Relaxed crystal structures

BiRuSe (P21/c), relaxed in r2SCAN+rVV10:
{"group": "P2_1/c", "cell": {"a": 6.524, "b": 6.421, "c": 6.541, "beta": 113.42}, "sites": [["Bi", "4e", 0.1451, 0.1378, 0.3747], ["Ru", "4e", 0.2965, 0.5125, 0.3024], ["Se", "4e", 0.3521, 0.6357, 0.6766]]}

MgSb4Se7 (P-3m1), relaxed in r2SCAN+rVV10:
{"group": "P-3m1", "cell": {"a": 4.014, "c": 22.511}, "sites": [["Mg", "1a", 0, 0, 0], ["Se", "2d", "1/3", "2/3", 0.066], ["Sb", "2d", "1/3", "2/3", 0.8474], ["Se", "2c", 0, 0, 0.2204], ["Se", "2d", "1/3", "2/3", 0.3475], ["Sb", "2d", "1/3", "2/3", 0.5836], ["Se", "1b", 0, 0, 0.5]]}
